Relaxed point defects in MoHf4Ge3 (I4/mcm)

Each is one defect in a periodic cell, named by the atoms that it adds and removes. Nearby atoms may have rearranged, and its site needn't be the most stable one. Unless it was free, the lattice is the bulk crystal's, which may come from another functional.

One Hf vacancy (Ge18Hf23Mo6), relaxed in r2SCAN:
47
Lattice="0 10.4184 0 5.2092 -5.2092 7.9071 20.8368 0 15.8143" pbc="T T T"
Hf 2.308 0.835 2.624
Hf 2.916 6.046 2.621
Ge 5.207 5.221 3.964
Ge 3.548 1.645 5.267
Hf 6.015 2.92 5.266
Hf 4.443 7.545 5.378
Mo 5.201 0.039 6.577
Ge 5.254 5.261 6.623
Hf 7.864 -1.036 7.907
Ge 6.885 1.612 7.907
Hf 9.626 2.307 7.907
Hf 7.499 4.335 7.907
Ge 8.802 6.773 7.907
Ge 10.356 -0.03 9.202
Mo 10.459 5.176 9.218
Hf 12.696 -0.826 10.52
Hf 11.227 2.29 10.541
Hf 13.361 4.392 10.532
Ge 12.093 6.848 10.537
Hf 9.615 -2.306 10.554
Ge 8.776 3.579 10.577
Mo 10.416 -5.171 11.848
Mo 15.625 0.039 11.874
Ge 13.985 -1.63 13.145
Ge 12.086 3.599 13.096
Hf 12.727 0.835 13.19
Ge 17.302 1.639 13.185
Hf 14.825 2.903 13.168
Hf 13.334 6.046 13.193
Hf 16.436 7.499 13.18
Mo 15.668 -0.034 14.504
Ge 15.565 5.179 14.519
Ge 17.308 -1.661 15.814
Hf 18.532 0.801 15.814
Hf 16.467 2.912 15.814
Ge 19.248 3.574 15.814
Hf 17.876 6.034 15.814
Hf 20.033 8.125 15.814
Ge 20.882 0.052 17.098
Mo 20.829 5.249 17.144
Hf 20.07 2.336 18.344
Ge 19.176 -3.564 18.455
Hf 21.643 -2.289 18.456
Ge 22.504 3.599 18.532
Ge 20.835 0.012 19.758
Hf 23.114 -0.826 21.109
Hf 23.78 4.392 21.096

One Mo vacancy (Ge18Hf24Mo5), relaxed in r2SCAN:
47
Lattice="0 10.4184 0 5.2092 -5.2092 7.9071 20.8368 0 15.8143" pbc="T T T"
Hf 2.294 0.824 2.639
Hf 2.935 6.046 2.656
Mo 5.209 0 4.03
Ge 3.567 1.643 5.3
Hf 6.037 2.929 5.261
Hf 4.382 7.49 5.261
Ge 6.852 8.776 5.3
Mo 5.209 0 6.632
Ge 5.209 5.209 6.592
Hf 6.046 -2.935 7.887
Hf 8.144 -0.836 7.887
Ge 6.82 1.611 7.931
Hf 9.594 2.294 7.903
Hf 7.504 4.385 7.903
Ge 8.792 6.835 7.899
Ge 10.418 0 9.225
Mo 10.418 5.209 9.225
Hf 9.594 -2.294 10.547
Hf 11.243 2.294 10.547
Hf 13.333 4.385 10.547
Hf 12.693 -0.836 10.563
Ge 8.792 3.583 10.551
Ge 12.044 6.835 10.551
Ge 10.418 0 11.858
Ge 13.985 -1.643 13.15
Hf 12.699 0.828 13.189
Ge 17.27 1.643 13.15
Hf 14.8 2.929 13.189
Hf 13.347 6.037 13.168
Hf 16.455 7.49 13.189
Mo 15.628 0 14.42
Ge 15.628 5.209 14.499
Ge 17.254 -1.626 15.806
Hf 18.542 0.824 15.811
Hf 16.452 2.915 15.811
Ge 19.226 3.599 15.838
Hf 17.902 6.046 15.794
Hf 20 8.144 15.794
Ge 20.837 0 17.132
Ge 19.226 -3.599 18.426
Ge 22.447 3.599 18.426
Hf 21.673 -2.274 18.471
Hf 20 2.274 18.471
Mo 20.837 5.209 19.725
Ge 20.837 0 19.765
Hf 23.117 -0.828 21.075
Hf 23.765 4.382 21.096

One Ge vacancy (Ge17Hf24Mo6), relaxed in r2SCAN:
47
Lattice="0 10.4184 0 5.2092 -5.2092 7.9071 20.8368 0 15.8143" pbc="T T T"
Hf 2.261 0.81 2.617
Hf 2.913 6.043 2.639
Ge 5.209 5.209 3.975
Ge 3.567 1.643 5.271
Hf 6.029 2.917 5.265
Hf 4.389 7.501 5.265
Ge 6.852 8.776 5.271
Mo 5.209 0 6.59
Ge 5.209 5.209 6.671
Hf 6.019 -2.948 7.926
Hf 8.122 -0.833 7.904
Ge 6.842 1.643 7.913
Hf 9.585 2.296 7.904
Hf 7.47 4.399 7.926
Ge 8.775 6.842 7.913
Ge 10.418 0 9.225
Mo 10.418 5.209 9.225
Hf 9.585 -2.296 10.546
Hf 12.715 -0.833 10.546
Hf 11.252 2.296 10.546
Ge 8.775 3.576 10.537
Hf 13.366 4.399 10.524
Ge 12.062 6.842 10.537
Mo 10.418 5.209 11.86
Ge 13.985 -1.643 13.179
Hf 12.71 0.82 13.172
Ge 17.27 1.643 13.179
Hf 14.807 2.917 13.185
Hf 13.336 6.029 13.185
Hf 16.448 7.501 13.185
Mo 15.628 0 14.497
Ge 15.628 5.209 14.475
Ge 17.271 -1.633 15.82
Hf 18.576 0.81 15.833
Hf 16.461 2.913 15.811
Ge 19.204 3.566 15.82
Hf 17.924 6.043 15.811
Hf 20.027 8.157 15.833
Mo 20.837 5.209 17.132
Ge 19.204 -3.566 18.444
Hf 21.647 -2.261 18.431
Hf 20.027 2.261 18.431
Ge 22.47 3.566 18.444
Ge 20.837 0 19.686
Mo 20.837 5.209 19.767
Hf 23.129 -0.82 21.092
Hf 23.754 4.389 21.079
